Relaxed structures from a DFT study of the aqueous cleavage of the Si-O bond of Si(OH)2F-OSiH3 (a cluster model of SiO2) by acid hydrolysis with H3O⁺; 1 further explicit water

They can include metastable forms and fragments. Learned potentials proposed many of the starting structures.

The reactants' complex (1 F, 10 H, 5 O and 2 Si atoms, charge +1, singlet), relaxed in B3LYP-D4 in a continuum of water:
18
pbc="F F F"
O -0.822 0.485 -1.147
Si -1.255 -0.263 0.229
O -0.328 0.438 1.375
F -2.795 0.059 0.536
O -1.126 -1.853 0.198
Si -0.363 -3.308 -0.009
O 1.45 2.367 1.003
O 1.297 2.23 -1.435
H -1.279 0.286 -1.98
H -0.308 0.074 2.276
H 0.213 -3.359 -1.371
H 0.706 -3.436 1.007
H -1.376 -4.371 0.167
H 1.13 3.23 1.322
H 2.077 1.808 -1.833
H 0.768 1.676 1.258
H 1.445 2.364 -0.1
H 0.565 1.572 -1.498

The products' complex (1 F, 10 H, 5 O and 2 Si atoms, charge +1, singlet), relaxed in B3LYP-D4 in a continuum of water:
18
pbc="F F F"
O 1.487 1.353 -0.819
Si 1.262 1.817 0.732
O 0.105 0.808 1.267
F 0.726 3.324 0.762
O -1.241 -1.053 -0.188
Si -2.034 -2.425 0.35
O 0.025 -0.32 -2.206
O 2.608 1.877 1.622
H 2.205 1.746 -1.343
H -0.823 -0.417 0.446
H -3.2 -2.034 1.177
H -2.466 -3.127 -0.877
H -1.115 -3.27 1.147
H 0.616 0.363 -1.753
H -0.543 0.148 -2.847
H -0.578 -0.702 -1.437
H -0.176 0.83 2.196
H 3.142 1.082 1.773

An intermediate (1 F, 10 H, 5 O and 2 Si atoms, charge +1, singlet), relaxed in B3LYP-D4 in a continuum of water:
18
pbc="F F F"
O 1.188 0.823 1.294
Si 0.139 1.028 0.06
O 0.588 1.162 -1.505
F -1.41 1.304 0.422
O -0.136 -0.754 0.019
Si 0.696 -1.977 0.885
O 0.32 2.956 0.105
O -2.054 -1.404 -1.393
H 1.68 1.574 1.655
H 0.731 0.339 -1.997
H 2.131 -1.882 0.563
H 0.104 -3.224 0.361
H 0.429 -1.823 2.326
H 0.036 3.445 0.898
H 1.149 3.363 -0.206
H -0.969 -1.071 -0.587
H -2.792 -1.759 -0.868
H -1.83 -2.101 -2.033
